Computed properties of BaMg2Co (Cmcm)

BaMg2Co was modelled from BaMg2Pt (Cmcm; itself a constructed crystal) by replacing Pt by Co.

PBEsol: plane-wave DFT (our DFT code), gave the structure
HSE06: hybrid DFT (our DFT code), at the PBEsol geometry
MACE-MPA-0: machine-learned potential, relaxed for itself
r2SCAN: meta-GGA DFT (VASP), at the PBEsol geometry

Computing times, on virtual CPUs of a shared AMD EPYC server
Method | k-points | One run
PBEsol (our DFT code) | 9×9×5 | 1.8 min on 2 CPUs
r2SCAN (VASP) | 9×9×5 | not given
HSE06 (our DFT code) | 9×9×5 | 2.7 min on 16 CPUs
MACE-MPA-0 | n/a | under 1 s on 1 CPU
PBEsol+DMFT (w2dynamics) | 8×8×4 | not given
One run is the wall time to compute the 8-atom cell from scratch, at fixed geometry with those k-points, plus any analysis of its bands, orbitals and charges, which differs between methods. DMFT's k-points and times are for primitive cells, which can have fewer atoms, and one run covers its bands and all the iterations of its loop.

HSE06 tends to make a metal's bands too wide and its moments too large, so a GGA is often nearer to measurement. The density of states is a broadened average over interpolated bands, and can be 20% or more from the value at the Fermi level itself. The spins were started parallel, and another order may lie lower.

data_BaMg2Co
_symmetry_space_group_name_H-M 'Cmcm'
_symmetry_Int_Tables_number 63
_cell_length_a 4.327
_cell_length_b 11.091
_cell_length_c 8.121
_cell_angle_alpha 90
_cell_angle_beta 90
_cell_angle_gamma 90
loop_
_atom_site_label
_atom_site_fract_x
_atom_site_fract_y
_atom_site_fract_z
Mg1 0 0.674 0.0633
Ba1 0 0.0474 0.75
Co1 0 0.2272 0.25

At 0 K, MACE-MPA-0 finds no imaginary vibration in a supercell of 64 atoms. In PBEsol it is unstable against its elements.

Formation energy (eV/atom): PBEsol gives 0.159, MACE-MPA-0 gives 0.135
Spin moment per atom (μB): PBEsol gives 0.08, HSE06 gives 0.38, r2SCAN gives 0.34
Volume per atom (Å³): PBEsol gives 24.35, MACE-MPA-0 gives 26.40
Bulk modulus (GPa): MACE-MPA-0 gives 32
Density of states within 0.4 eV of E_F (states/eV per atom): PBEsol gives 1.00, HSE06 gives 0.44, r2SCAN gives 0.57

It has no band gap in PBEsol. It has none in HSE06 either. OFR2 in the program VASP has no result, as it failed a test of convergence. Dynamical mean-field theory (PBEsol+DMFT in w2dynamics; U = 7.3 eV and J = 0.88 eV on Co d) describes the paramagnet at 600 K. Such results depend on U and J. The paramagnet is a Fermi liquid. It has a mass enhancement of 1.6 and no large unscreened d moment.